Relaxed point defects in Al2WO6 (P-31m)

Each is one defect in a periodic cell, named by the atoms that it adds and removes. Nearby atoms may have rearranged, and its site needn't be the most stable one. Unless it was free, the lattice is the bulk crystal's, which may come from another functional.

Mn in place of one Al atom (Al15MnO48W8, charge -2, atomic moments summing to 3.8 μB), loosely relaxed in HSE06:
72
Lattice="9.5107 0 0 4.7553 8.2365 0 2.3777 -4.1182 8.5473" pbc="T T T"
Al 2.424 1.347 0.004
Al 7.092 1.342 0.013
Al 4.747 2.752 0.004
Al 9.502 5.547 0.007
Al 7.122 6.85 0.011
Al 11.899 6.865 0.014
O 1.567 -0.001 1.023
O 6.363 -0.017 0.987
O 3.982 1.368 0.989
O 6.346 2.763 1.022
O 3.965 4.132 1.031
O 6.316 5.48 1.032
O 11.103 5.474 1.03
O 13.494 6.85 1.032
O 8.682 6.865 0.986
O 8.651 1.258 1.084
O 11.24 2.73 1.089
O 8.653 4.249 1.084
W 4.753 -0.005 2.146
W 9.503 -0.007 2.139
W 7.132 4.125 2.138
W 11.897 4.112 2.138
O 10.295 1.362 3.243
O 7.928 2.758 3.22
O 10.318 4.114 3.239
O 5.545 -1.38 3.283
O 10.282 -1.377 3.264
O 3.13 -0.006 3.284
O 7.94 -0.019 3.256
O 5.581 1.393 3.262
O 12.695 2.77 3.267
O 5.557 4.138 3.264
O 7.899 5.488 3.275
O 12.682 5.477 3.259
Al 2.371 -1.363 4.269
Al 7.122 -1.373 4.268
Al 7.129 1.367 4.255
Al 11.906 1.365 4.263
Al 4.78 2.734 4.261
Al 9.51 2.738 4.267
Al 9.503 5.496 4.27
Al 14.26 5.492 4.282
O 3.963 -1.36 5.33
O 8.7 -1.364 5.289
O 6.335 0.008 5.307
O 11.068 0 5.319
O 3.988 1.379 5.294
O 8.71 1.36 5.282
O 11.107 2.747 5.291
O 6.372 2.752 5.296
O 8.714 4.099 5.267
O 13.468 4.113 5.31
O 6.347 5.485 5.324
O 11.1 5.469 5.305
W 4.755 0.016 6.401
W 9.493 -0.008 6.408
W 7.144 4.114 6.41
W 11.892 4.112 6.407
O 3.268 -2.868 7.459
O 7.896 -2.757 7.502
O 5.534 -1.354 7.521
O 10.149 -1.39 7.463
O 7.913 0.01 7.517
O 12.738 0.147 7.467
O 10.282 1.35 7.513
O 5.557 1.378 7.525
O 7.922 2.735 7.517
O 12.687 2.77 7.5
O 10.325 4.093 7.501
O 15.09 4.121 7.515
Mn 11.891 -1.369 8.537
Al 7.13 1.371 8.544
